Relaxed structures from a DFT study of an O vacancy in amorphous In-Ga oxide (In:Ga = 2:1)

They can include metastable forms and reference structures, such as a clean host or a free molecule. Learned potentials proposed many of the starting structures, and made any amorphous part.

A periodic cell (Ga24In48O107, charge +2), relaxed in HSE06:
179
Lattice="13.109 0 0 0 13.109 0 0 0 13.109" pbc="T T T"
O 6.568 0.852 0.034
In 10.374 1.057 0.047
O 5.706 6.874 0.084
O 1.656 9.941 0.198
In 3.749 10.263 0.232
In 0.356 11.543 0.374
O 1.016 5.151 0.504
O 0.384 2.179 0.722
O 9.04 12.56 0.741
O 4.525 2.707 0.809
O 10.908 4.062 0.761
O 7.242 4.271 0.775
Ga 10.534 9.295 0.892
O 3.466 12.185 0.944
O 8.822 2.147 0.994
O 11.286 7.61 1.031
In 4.795 0.616 1.143
In 7.172 9.332 1.089
In 0.56 7.225 1.385
In 2.823 4.567 1.531
In 12.794 3.97 1.567
O 11.847 10.51 1.591
O 5.073 9.555 1.701
Ga 5.789 3.704 1.834
In 9.161 4.017 1.814
In 4.762 7.317 1.925
O 9.091 10.028 1.876
In 7.683 0.63 2.002
O 2.63 6.824 1.961
O 0.91 12.465 2.132
O 11.278 0.749 2.151
In 10.369 11.991 2.237
O 6.096 12.412 2.246
O 9.058 6.063 2.275
O 4.65 5.06 2.365
O 6.784 7.756 2.464
In 0.237 1.289 2.565
O 12.529 5.841 2.607
Ga 2.664 12.437 2.614
Ga 10.805 6.698 2.715
O 1.698 3.454 2.902
O 3.609 0.895 2.954
O 6.347 2.294 2.983
O 0.674 8.536 2.996
O 12.1 3.044 3.364
Ga 7.699 6.582 3.486
O 10.448 8.404 3.469
O 8.936 0.14 3.635
In 5.459 10.927 3.597
O 9.219 3.263 3.703
In 12.446 9.896 3.721
O 3.323 11.103 3.689
O 6.656 5.066 3.764
Ga 9.304 9.882 3.821
In 10.49 1.708 3.937
In 2.169 7.422 3.938
O 10.734 11.102 4.096
O 4.245 7.162 4.16
O 7.586 10.574 4.178
O 1.023 1.073 4.434
Ga 4.85 5.384 4.414
In 4.918 1.284 4.519
O 10.771 5.944 4.501
Ga 2.135 2.732 4.615
In 7.46 3.363 4.647
In 12.468 4.75 4.593
O 0.598 11.32 4.794
O 3.714 4.036 4.917
O 5.778 12.591 5.065
O 7.907 7.263 5.173
Ga 2.307 10.722 5.19
O 1.019 6.285 5.267
In 7.906 12.55 5.398
In 10.287 7.639 5.519
O 2.372 8.875 5.497
O 5.234 9.732 5.508
O 11.54 0.944 5.567
Ga 0.1 12.966 5.632
O 12.072 8.896 5.659
O 3.311 1.739 5.811
O 0.897 3.64 5.775
O 9.368 9.519 5.764
O 6.05 2.485 5.868
In 7.302 9.372 6.002
O 8.718 1.352 6.132
O 11.389 3.849 6.241
O 5.34 5.926 6.199
O 7.988 4.535 6.337
In 4.442 7.926 6.356
In 0.677 8.122 6.584
O 2.983 11.633 6.623
Ga 7.123 6.202 6.714
In 10.983 10.498 6.745
Ga 10.28 0.582 6.93
Ga 1.283 5.126 6.852
In 5.089 11.528 6.941
In 4.197 3.485 6.955
O 7.158 11.301 7.004
In 12.605 2.481 7.144
O 12.259 12.049 7.071
O 0.815 0.823 7.154
In 9.898 4.752 7.214
O 9.549 12.053 7.232
O 9.568 6.852 7.256
O 6.53 8.024 7.364
In 7.431 2.542 7.524
In 2.89 0.508 7.56
O 2.922 5.079 7.648
O 0.239 6.44 7.704
O 0.77 9.763 7.814
O 4.927 0.273 7.974
O 3.142 7.844 8.029
O 11.04 1.433 8.366
O 5.723 3.491 8.412
O 10.905 9.21 8.363
O 3.075 2.377 8.54
O 0.414 3.868 8.482
O 4.626 10.289 8.579
O 8.915 3.536 8.653
O 7.129 5.957 8.679
In 2.624 10.055 8.696
Ga 10.335 7.514 8.846
In 0.083 12.674 8.847
O 7.795 0.983 8.907
In 8.086 11.863 8.853
Ga 3.027 6.298 9.041
O 10.673 5.529 9.094
Ga 7.061 7.897 9.161
O 2.176 12.206 9.258
Ga 1.563 2.754 9.428
In 12.756 5.621 9.517
In 12.693 9.381 9.494
O 7.527 9.823 9.453
Ga 5.956 4.77 9.738
In 5.615 1.02 9.771
O 0.437 1.343 9.834
In 9.622 1.924 9.864
O 8.825 7.606 9.965
In 8.823 5.294 10.126
O 11.844 7.578 10.131
O 12.215 11.312 10.089
O 4.458 5.844 10.165
O 1.65 5.986 10.288
O 1.49 9.315 10.316
O 6.502 12.288 10.343
In 5.61 10.344 10.428
O 5.866 8.204 10.562
O 9.246 11.473 10.731
O 5.885 2.845 10.957
Ga 2.816 12.53 11.03
O 3.916 0.925 11.136
O 1.783 3.168 11.245
O 7.025 5.28 11.192
O 9.204 3.513 11.276
In 8.617 9.369 11.25
O 3.884 11.042 11.412
Ga 10.956 11.381 11.403
O 12.361 5.022 11.503
O 8.845 0.986 11.556
Ga 4.814 7.074 11.602
O 11.41 2.204 11.714
In 0.294 1.5 11.897
In 3.959 2.914 11.874
Ga 1.619 4.988 11.857
Ga 1.751 8.652 11.947
Ga 10.849 4.041 12.036
O 9.755 5.841 12.083
In 11.484 7.005 12.104
O 10.643 9.643 12.148
In 7.7 12.412 12.124
O 1.337 12.801 12.084
In 7.531 2.639 12.329
O 3.508 8.216 12.29
O 6.978 10.437 12.39
O 0.394 7.571 12.496
O 3.377 4.806 12.568
O 11.7 12.518 12.638
In 7.719 6.237 12.954
O 8.444 8.18 12.996

A periodic cell (Ga24In48O107, charge +2), relaxed in r2SCAN:
179
Lattice="13.109 0 0 0 13.109 0 0 0 13.109" pbc="T T T"
In 3.495 10.053 0.028
In 10.418 1.074 0.137
O 5.626 6.625 0.05
O 6.325 0.857 0.151
O 1.468 9.671 0.374
In 0.275 11.356 0.394
O 8.892 12.631 0.514
In 4.303 0.749 0.633
O 8.75 2.131 0.817
O 4.184 2.888 0.839
O 7.019 4.183 0.802
Ga 10.493 9.225 0.847
O 3.387 12.016 0.848
O 0.647 5.248 0.935
O 0.961 2.005 1.047
O 11.402 7.572 1.054
In 6.997 9.692 1.099
O 10.849 4.7 1.19
In 0.779 7.843 1.202
O 4.828 9.355 1.424
In 12.693 3.603 1.531
O 11.887 10.262 1.639
In 2.6 4.739 1.717
In 8.939 3.905 1.803
O 9.143 10.059 1.839
In 7.446 0.428 1.894
Ga 5.59 3.655 1.872
In 4.793 7.29 1.885
O 8.698 5.992 1.994
O 2.638 6.982 1.971
O 6.426 11.616 2.021
In 10.278 11.89 2.073
O 11.243 0.64 2.222
Ga 10.543 6.43 2.249
O 0.888 12.157 2.269
O 4.543 5.101 2.427
O 6.691 7.967 2.541
Ga 2.727 12.265 2.554
In 0.195 0.993 2.714
O 3.694 0.736 2.804
O 6.278 2.249 2.976
O 0.594 8.425 3.136
O 1.481 3.824 3.265
O 8.839 0.053 3.444
O 12.074 2.854 3.367
O 9.605 7.872 3.394
Ga 7.693 6.77 3.485
O 9.233 3.314 3.703
O 6.663 5.101 3.742
In 12.644 10.098 3.664
In 5.5 10.797 3.69
O 3.362 11.019 3.742
O 11.418 6.015 3.836
Ga 9.273 9.706 3.793
In 10.344 1.612 4.027
In 2.21 7.415 3.985
O 10.725 10.934 4.005
O 7.637 10.454 4.282
Ga 4.871 5.304 4.439
O 4.251 7.08 4.384
O 1.129 1.046 4.524
In 4.883 1.277 4.477
In 12.764 4.558 4.487
In 7.433 3.36 4.625
Ga 2.175 2.699 4.722
O 3.844 3.788 4.784
O 0.655 11.369 4.918
O 5.825 12.571 4.985
In 10.58 7.447 5.234
O 1.12 6.195 5.29
O 7.645 7.126 5.3
Ga 2.36 10.742 5.275
In 7.989 12.405 5.296
O 2.396 8.891 5.533
O 12.174 8.85 5.506
O 11.579 0.933 5.601
O 5.262 9.716 5.57
O 9.46 9.247 5.704
Ga 0.098 12.975 5.792
O 8.842 1.44 5.86
O 3.357 1.688 5.939
O 6.099 2.387 5.888
O 0.975 3.545 5.923
O 11.453 3.978 6.127
In 7.374 9.206 6.068
O 5.27 5.497 6.333
O 8.013 4.431 6.383
In 4.408 7.962 6.415
In 11.02 10.439 6.547
In 0.731 8.091 6.619
O 3 11.642 6.728
O 9.576 11.965 6.705
Ga 7.002 6.022 6.752
Ga 1.315 5.088 6.91
Ga 10.16 0.564 6.998
In 4.377 3.446 6.951
O 9.921 6.771 7.036
O 7.167 11.189 7.01
In 5.127 11.539 6.998
In 12.552 2.515 7.103
In 9.92 4.674 7.239
O 12.283 11.976 7.16
O 0.814 0.878 7.276
O 6.415 7.879 7.427
In 7.547 2.364 7.475
In 2.88 0.532 7.692
O 2.932 4.875 7.738
O 0.226 6.392 7.67
O 0.749 9.746 7.81
O 4.946 0.303 8.048
O 3.09 7.716 8.013
O 11.2 1.383 8.32
O 10.797 9.311 8.323
O 8.556 0.653 8.383
O 5.862 3.176 8.529
O 0.398 3.869 8.548
O 4.564 10.183 8.554
O 8.94 3.433 8.701
O 7.118 5.805 8.746
Ga 10.365 7.533 8.705
In 2.537 10.252 8.752
In 8.08 11.736 8.813
O 3.13 2.307 8.876
In 12.951 12.937 8.939
Ga 3.121 6.187 9.016
O 10.676 5.499 9.09
Ga 7.067 7.782 9.187
O 2.071 12.327 9.331
O 7.519 9.728 9.433
In 12.742 5.63 9.494
In 12.556 9.579 9.455
Ga 1.524 2.795 9.558
Ga 5.997 4.568 9.823
In 5.399 1.18 9.919
In 9.596 1.819 9.896
O 8.87 7.521 9.878
O 11.908 7.609 9.98
O 0.384 1.455 10.108
O 6.37 12.3 10.128
In 8.927 5.195 10.185
O 4.472 5.653 10.213
O 12.143 11.467 10.16
O 1.688 6.268 10.28
O 1.344 9.495 10.384
In 5.574 10.298 10.403
O 5.899 8.093 10.59
O 9.145 11.475 10.763
O 7.652 1.372 10.88
O 5.46 3.061 11.064
Ga 2.685 12.525 11.11
O 10.703 0.702 11.191
Ga 1.776 7.98 11.208
O 7.184 4.979 11.293
In 8.605 9.375 11.264
O 3.747 11 11.29
Ga 10.842 11.96 11.319
O 1.609 3.41 11.373
O 9.529 3.413 11.411
O 3.762 0.924 11.545
O 12.382 5.115 11.542
Ga 4.805 6.976 11.579
In 3.657 3.395 11.941
In 11.414 7.252 11.988
O 3.421 8.122 11.969
In 7.494 12.564 11.954
O 9.768 5.93 12.126
O 10.657 9.306 12.099
In 0.435 1.586 12.165
Ga 1.137 5.286 12.168
O 6.864 10.523 12.228
O 1.183 12.716 12.171
In 7.353 2.855 12.272
Ga 10.862 4.285 12.356
O 0.507 7.264 12.353
O 2.954 5.198 12.743
O 11.806 2.669 12.889
O 11.505 12.198 13.043
In 7.694 6.292 13.073
O 8.262 8.297 13.061

A periodic cell (Ga24In48O107, charge +2), relaxed in HSE06:
179
Lattice="13.109 0 0 0 13.109 0 0 0 13.109" pbc="T T T"
In 10.425 1.061 0.147
O 6.35 0.817 0.167
O 1.466 9.705 0.371
In 0.288 11.396 0.406
O 8.907 12.63 0.533
In 4.333 0.739 0.616
O 8.767 2.144 0.786
O 4.211 2.862 0.83
O 7.02 4.174 0.799
O 3.432 12.006 0.824
Ga 10.539 9.255 0.869
O 0.626 5.229 0.956
O 0.927 2.021 1.059
O 11.388 7.581 1.073
In 6.963 9.679 1.074
O 10.824 4.695 1.181
In 0.821 7.885 1.206
O 4.831 9.286 1.262
In 12.657 3.599 1.527
O 11.905 10.303 1.66
In 8.927 3.899 1.804
In 2.567 4.756 1.756
In 4.784 7.259 1.772
O 9.153 10.043 1.838
In 7.45 0.4 1.898
Ga 5.582 3.66 1.875
O 8.684 5.986 1.998
O 2.643 6.995 2.004
O 6.435 11.571 2.042
In 10.261 11.89 2.105
O 11.252 0.621 2.238
O 0.937 12.206 2.244
Ga 10.522 6.434 2.255
O 4.525 5.116 2.413
O 6.632 7.94 2.528
Ga 2.769 12.257 2.525
In 0.202 1.004 2.722
O 3.749 0.707 2.791
O 6.279 2.264 2.977
O 0.62 8.456 3.132
O 1.463 3.849 3.293
O 8.831 0.043 3.447
O 12.056 2.862 3.361
O 9.579 7.865 3.411
Ga 7.652 6.769 3.48
O 9.195 3.268 3.686
O 6.64 5.1 3.73
In 12.637 10.092 3.688
In 5.526 10.865 3.748
O 3.386 11.016 3.731
O 11.402 6.013 3.841
Ga 9.258 9.699 3.797
In 10.339 1.605 4.029
In 2.214 7.435 4.013
O 10.716 10.911 4.008
O 7.643 10.467 4.314
O 1.127 1.077 4.526
In 4.881 1.317 4.473
In 12.746 4.553 4.489
Ga 4.855 5.288 4.458
O 4.194 7.036 4.535
In 7.412 3.383 4.626
Ga 2.171 2.717 4.739
O 3.872 3.722 4.713
O 0.661 11.393 4.89
O 5.845 12.617 4.999
In 10.576 7.456 5.229
O 1.093 6.224 5.293
O 7.612 7.122 5.299
Ga 2.368 10.775 5.264
In 7.997 12.42 5.323
O 2.375 8.927 5.545
O 12.167 8.856 5.511
O 11.576 0.927 5.59
O 5.266 9.753 5.586
O 9.447 9.24 5.716
Ga 0.091 12.983 5.787
O 8.858 1.406 5.866
O 6.128 2.371 5.894
O 0.971 3.569 5.931
O 3.367 1.705 5.961
O 11.463 3.969 6.139
In 7.364 9.207 6.076
O 5.322 5.334 6.326
O 8.049 4.43 6.369
In 4.372 8.056 6.451
In 0.718 8.113 6.631
In 11.002 10.434 6.562
Ga 6.989 5.998 6.744
O 3.018 11.683 6.7
O 9.572 11.958 6.737
Ga 1.326 5.118 6.893
Ga 10.179 0.555 6.997
In 4.399 3.42 6.962
O 9.965 6.765 7.026
O 7.157 11.201 7.021
In 5.125 11.571 7.023
In 12.564 2.527 7.121
O 12.283 11.97 7.145
In 9.936 4.682 7.233
O 0.805 0.88 7.272
O 6.389 7.872 7.413
In 7.574 2.374 7.466
In 2.873 0.544 7.697
O 2.94 4.875 7.712
O 0.265 6.411 7.697
O 0.768 9.744 7.839
O 3.1 7.71 8.035
O 4.92 0.298 8.092
O 11.21 1.378 8.314
O 10.834 9.287 8.314
O 8.557 0.662 8.393
O 5.886 3.146 8.546
O 4.545 10.194 8.545
O 0.384 3.868 8.572
O 8.964 3.438 8.683
O 7.114 5.805 8.734
Ga 10.373 7.526 8.708
In 2.531 10.263 8.802
In 8.086 11.746 8.814
O 3.104 2.312 8.868
In 12.95 12.938 8.925
Ga 3.118 6.167 9.005
O 10.683 5.511 9.086
Ga 7.066 7.783 9.168
O 2.06 12.33 9.328
O 7.53 9.732 9.427
In 12.745 5.633 9.499
In 12.56 9.575 9.464
Ga 1.511 2.789 9.571
Ga 6.001 4.558 9.82
In 5.422 1.185 9.933
In 9.589 1.826 9.891
O 8.864 7.521 9.855
O 11.909 7.61 10.008
O 0.379 1.441 10.121
O 12.134 11.47 10.135
O 6.395 12.304 10.123
In 8.939 5.199 10.172
O 4.48 5.654 10.195
O 1.688 6.241 10.284
O 1.332 9.467 10.396
In 5.59 10.319 10.379
O 5.887 8.12 10.552
O 9.154 11.465 10.76
O 7.638 1.38 10.889
O 5.449 3.071 11.075
Ga 2.694 12.544 11.098
O 10.653 0.704 11.199
Ga 1.76 7.939 11.194
O 3.736 10.994 11.238
O 7.208 4.958 11.271
In 8.589 9.376 11.269
Ga 10.847 11.975 11.303
O 1.626 3.387 11.388
O 9.539 3.426 11.38
O 3.802 0.903 11.533
O 12.385 5.111 11.547
Ga 4.812 6.998 11.531
O 3.404 8.099 11.943
In 7.52 12.566 11.949
In 3.666 3.414 11.967
In 11.41 7.251 12.01
O 9.77 5.933 12.118
O 10.623 9.278 12.126
In 0.445 1.597 12.174
Ga 1.118 5.267 12.2
O 6.875 10.548 12.214
O 1.213 12.741 12.184
In 7.366 2.864 12.268
Ga 10.856 4.281 12.349
O 0.51 7.257 12.385
O 2.919 5.173 12.785
O 11.797 2.66 12.883
O 8.161 8.281 13.018
O 11.527 12.204 13.016
In 7.69 6.273 13.056
O 5.616 6.551 13.091
In 3.478 10.058 13.075

A periodic cell (Ga24In48O107, charge +2), relaxed in r2SCAN:
179
Lattice="13.109 0 0 0 13.109 0 0 0 13.109" pbc="T T T"
O 6.419 0.852 0.118
In 10.25 1.077 0.105
O 5.747 6.913 0.114
O 8.544 8.394 0.059
O 1.536 9.749 0.246
In 3.657 10.153 0.215
In 0.275 11.407 0.444
O 1.067 5.049 0.514
In 4.398 0.78 0.59
O 0.352 2.096 0.722
O 4.369 2.942 0.712
O 8.976 12.528 0.683
O 10.89 3.914 0.76
O 7.199 4.305 0.787
Ga 10.348 9.261 0.849
O 3.47 12.095 0.918
O 11.326 7.663 1.01
O 8.687 2.112 1.065
In 7.083 9.694 1.231
In 0.569 7.278 1.377
In 2.838 4.605 1.538
In 12.808 3.921 1.569
O 11.756 10.504 1.593
O 4.88 9.466 1.748
Ga 5.758 3.721 1.83
In 9.121 4.014 1.808
In 4.792 7.338 1.948
In 7.477 0.478 1.984
O 2.615 6.836 1.977
O 9.092 10.106 1.998
O 6.437 11.713 2.015
O 0.917 12.413 2.146
O 11.202 0.724 2.182
O 9.026 6.107 2.198
In 10.258 11.976 2.281
O 4.653 5.101 2.39
O 12.51 5.839 2.55
O 6.815 7.896 2.498
In 0.162 1.216 2.587
Ga 2.699 12.451 2.573
O 3.71 0.895 2.736
Ga 10.797 6.712 2.68
O 1.674 3.477 2.908
O 6.301 2.292 2.959
O 0.656 8.564 3.006
O 12.077 3.007 3.37
Ga 7.692 6.648 3.475
O 10.456 8.401 3.487
O 8.829 0.146 3.599
In 5.428 10.851 3.633
O 9.228 3.345 3.731
In 12.39 9.89 3.724
O 3.306 11.177 3.741
O 6.665 5.107 3.753
In 2.161 7.446 3.945
Ga 9.296 9.865 3.915
In 10.393 1.704 3.971
O 4.244 7.163 4.222
O 10.709 11.122 4.193
O 7.607 10.565 4.325
O 1.08 1.043 4.417
In 4.87 1.323 4.442
Ga 4.85 5.383 4.423
O 10.725 5.915 4.443
Ga 2.114 2.745 4.606
In 7.435 3.376 4.626
In 12.447 4.745 4.562
O 0.533 11.327 4.837
O 3.744 3.981 4.867
O 5.762 12.61 4.96
O 1.01 6.272 5.248
O 7.881 7.244 5.202
Ga 2.253 10.755 5.196
In 7.904 12.534 5.426
In 10.322 7.586 5.54
O 2.347 8.912 5.492
O 5.206 9.733 5.531
O 11.575 0.992 5.552
Ga 0.093 12.993 5.628
O 12.084 8.87 5.691
O 3.296 1.732 5.813
O 0.872 3.62 5.769
O 9.376 9.441 5.834
O 6.061 2.438 5.852
O 8.823 1.329 6.119
In 7.297 9.357 6.088
O 5.319 5.833 6.244
O 11.373 3.898 6.254
O 7.978 4.503 6.354
In 4.412 7.919 6.366
In 0.714 8.127 6.645
Ga 7.112 6.177 6.711
In 10.987 10.476 6.741
O 2.911 11.639 6.668
Ga 1.243 5.126 6.825
In 4.237 3.485 6.944
In 5.026 11.524 6.932
Ga 10.386 0.464 6.951
O 7.079 11.31 7.043
In 12.576 2.51 7.141
O 12.143 12.14 7.079
O 0.795 0.846 7.177
O 9.482 12.005 7.2
In 9.873 4.752 7.271
O 9.541 6.857 7.288
O 6.462 7.982 7.395
In 7.488 2.488 7.489
In 2.863 0.541 7.591
O 2.888 5.037 7.603
O 0.127 6.405 7.647
O 0.682 9.828 7.827
O 4.9 0.274 7.981
O 3.009 7.821 7.957
O 11.097 1.351 8.423
O 5.764 3.406 8.418
O 10.81 9.259 8.429
O 0.402 3.86 8.508
O 4.566 10.242 8.567
O 3.118 2.374 8.653
O 8.926 3.493 8.687
O 7.16 5.929 8.68
In 2.548 10.143 8.706
O 7.785 0.951 8.914
Ga 10.287 7.535 8.884
In 8.018 11.859 8.869
In 0.003 12.789 8.87
Ga 3.022 6.276 8.981
O 10.627 5.543 9.155
Ga 6.991 7.858 9.213
O 2.144 12.279 9.295
Ga 1.58 2.824 9.511
In 12.723 5.627 9.507
In 12.603 9.459 9.53
O 7.455 9.796 9.476
Ga 5.999 4.749 9.691
In 5.575 1.067 9.765
In 9.615 1.898 9.91
O 0.517 1.381 9.968
O 8.78 7.608 10.029
O 4.434 5.716 10.065
O 12.129 11.418 10.077
In 8.79 5.315 10.21
O 1.613 6.127 10.203
O 11.824 7.6 10.151
O 1.4 9.417 10.349
O 6.372 12.293 10.344
In 5.526 10.261 10.451
O 5.752 8.084 10.574
O 9.176 11.527 10.743
O 5.841 2.845 10.966
Ga 2.765 12.525 11.082
O 1.897 3.446 11.232
O 6.958 5.28 11.24
O 9.174 3.539 11.321
In 8.586 9.407 11.277
O 3.795 11.006 11.402
Ga 10.895 11.464 11.42
O 3.854 0.943 11.482
O 12.298 5.018 11.507
O 8.684 1.036 11.589
O 11.298 2.136 11.653
In 3.935 3.281 11.738
Ga 4.713 6.861 11.68
Ga 1.613 5.275 11.866
Ga 1.724 8.575 11.882
In 0.109 1.262 11.981
Ga 10.841 3.988 12.039
In 11.473 6.989 12.111
O 10.659 9.713 12.121
In 7.574 12.422 12.114
O 1.278 12.643 12.146
O 9.691 5.893 12.183
O 3.484 8.195 12.221
O 6.88 10.419 12.333
In 7.471 2.695 12.376
O 0.517 7.293 12.417
O 3.464 5.271 12.484
O 11.688 12.619 12.63
In 7.756 6.389 13.063

A periodic cell (Ga24In48O107, charge +2), relaxed in HSE06:
179
Lattice="13.109 0 0 0 13.109 0 0 0 13.109" pbc="T T T"
O 8.461 8.36 0.037
O 6.482 0.802 0.123
In 10.286 1.063 0.088
O 5.697 6.834 0.092
O 1.584 9.844 0.203
In 3.684 10.149 0.189
In 0.301 11.46 0.424
O 0.992 5.091 0.516
In 4.491 0.709 0.642
O 0.318 2.13 0.716
O 4.432 2.824 0.729
O 9.022 12.529 0.69
O 10.857 3.99 0.77
O 7.195 4.275 0.781
Ga 10.389 9.27 0.874
O 3.497 12.079 0.9
O 8.722 2.099 1.048
O 11.256 7.63 1.035
In 7.09 9.674 1.222
In 0.531 7.215 1.406
In 2.809 4.595 1.526
In 12.76 3.933 1.573
O 11.793 10.504 1.586
O 4.905 9.44 1.689
Ga 5.747 3.683 1.825
In 9.095 4 1.817
In 4.775 7.317 1.929
In 7.531 0.459 1.983
O 2.595 6.805 1.981
O 9.104 10.098 1.98
O 6.451 11.707 2.031
O 0.957 12.454 2.118
O 11.243 0.717 2.173
O 9.006 6.072 2.249
In 10.308 11.97 2.262
O 4.634 5.053 2.389
O 6.791 7.859 2.469
In 0.21 1.246 2.572
O 12.476 5.823 2.591
Ga 2.728 12.415 2.556
Ga 10.758 6.704 2.708
O 3.764 0.828 2.759
O 1.695 3.424 2.885
O 6.319 2.282 2.979
O 0.649 8.543 3
O 12.077 3.019 3.372
Ga 7.664 6.645 3.485
O 10.435 8.401 3.503
O 8.859 0.138 3.601
In 5.439 10.864 3.64
O 9.211 3.298 3.725
In 12.415 9.893 3.727
O 3.319 11.125 3.711
O 6.639 5.11 3.787
In 10.427 1.694 3.926
In 2.161 7.453 3.942
Ga 9.31 9.883 3.905
O 4.232 7.175 4.183
O 10.733 11.118 4.155
O 7.62 10.575 4.319
O 1.023 1.076 4.436
Ga 4.828 5.398 4.427
In 4.881 1.326 4.452
O 10.722 5.938 4.487
Ga 2.09 2.766 4.621
In 7.432 3.383 4.638
In 12.403 4.739 4.589
O 0.561 11.339 4.806
O 3.677 4.057 4.93
O 5.766 12.62 4.963
O 7.88 7.274 5.197
Ga 2.272 10.758 5.191
O 1.006 6.309 5.265
In 7.883 12.551 5.402
In 10.314 7.624 5.548
O 2.355 8.912 5.499
O 5.22 9.75 5.533
O 11.512 0.966 5.566
Ga 0.072 12.991 5.636
O 12.082 8.896 5.683
O 3.292 1.749 5.786
O 0.847 3.655 5.774
O 9.385 9.483 5.838
O 6.02 2.494 5.86
O 8.706 1.345 6.128
In 7.31 9.39 6.078
O 5.309 5.924 6.227
O 11.354 3.889 6.277
O 7.958 4.531 6.352
In 4.42 7.942 6.365
In 0.694 8.141 6.619
O 2.956 11.682 6.617
Ga 7.103 6.215 6.697
Ga 1.255 5.156 6.819
In 10.988 10.505 6.758
Ga 10.268 0.569 6.941
In 5.045 11.545 6.944
In 4.186 3.495 6.958
O 7.1 11.347 7.033
O 12.227 12.086 7.085
O 0.785 0.856 7.173
In 12.556 2.503 7.161
O 9.519 12.046 7.231
In 9.85 4.758 7.266
O 9.564 6.86 7.28
O 6.486 8.037 7.387
In 7.413 2.542 7.514
In 2.862 0.538 7.556
O 2.871 5.055 7.652
O 0.194 6.436 7.696
O 0.743 9.798 7.84
O 4.889 0.288 8.004
O 3.071 7.839 8.003
O 11.005 1.437 8.385
O 5.707 3.497 8.427
O 10.873 9.229 8.392
O 0.367 3.852 8.52
O 3.067 2.366 8.607
O 4.587 10.28 8.572
O 8.864 3.538 8.688
O 7.143 5.984 8.666
In 2.59 10.072 8.744
O 7.763 0.986 8.906
Ga 10.299 7.533 8.878
In 8.056 11.88 8.861
In 0.067 12.697 8.856
Ga 2.979 6.296 9.025
O 10.62 5.538 9.144
Ga 7.035 7.91 9.184
O 2.17 12.242 9.288
Ga 1.53 2.768 9.472
In 12.711 5.62 9.516
In 12.644 9.407 9.515
O 7.498 9.833 9.466
Ga 5.967 4.839 9.678
In 5.597 1.034 9.789
O 0.442 1.334 9.909
In 9.574 1.935 9.89
O 8.794 7.631 10.01
O 4.421 5.818 10.119
O 12.178 11.35 10.089
In 8.787 5.323 10.198
O 11.813 7.587 10.155
O 1.594 6.036 10.271
O 1.431 9.324 10.336
O 6.435 12.3 10.341
In 5.575 10.322 10.431
O 5.823 8.17 10.573
O 9.213 11.525 10.73
O 5.848 2.791 10.986
Ga 2.781 12.507 11.077
O 1.83 3.262 11.243
O 6.961 5.299 11.205
O 9.168 3.541 11.313
In 8.58 9.401 11.29
O 3.823 10.992 11.383
Ga 10.924 11.431 11.411
O 3.905 0.891 11.466
O 12.283 5.018 11.509
O 8.721 1.034 11.575
Ga 4.78 6.992 11.618
O 11.32 2.16 11.695
In 3.925 3.12 11.779
In 0.157 1.338 11.947
Ga 1.591 5.078 11.867
Ga 1.697 8.576 11.928
Ga 10.824 3.997 12.05
In 11.447 6.989 12.121
O 10.619 9.7 12.146
In 7.644 12.414 12.108
O 1.301 12.71 12.133
O 9.668 5.902 12.156
O 3.46 8.161 12.234
O 6.912 10.449 12.335
In 7.484 2.663 12.376
O 3.373 5.01 12.541
O 0.393 7.44 12.493
O 11.705 12.592 12.616
In 7.723 6.368 13.037
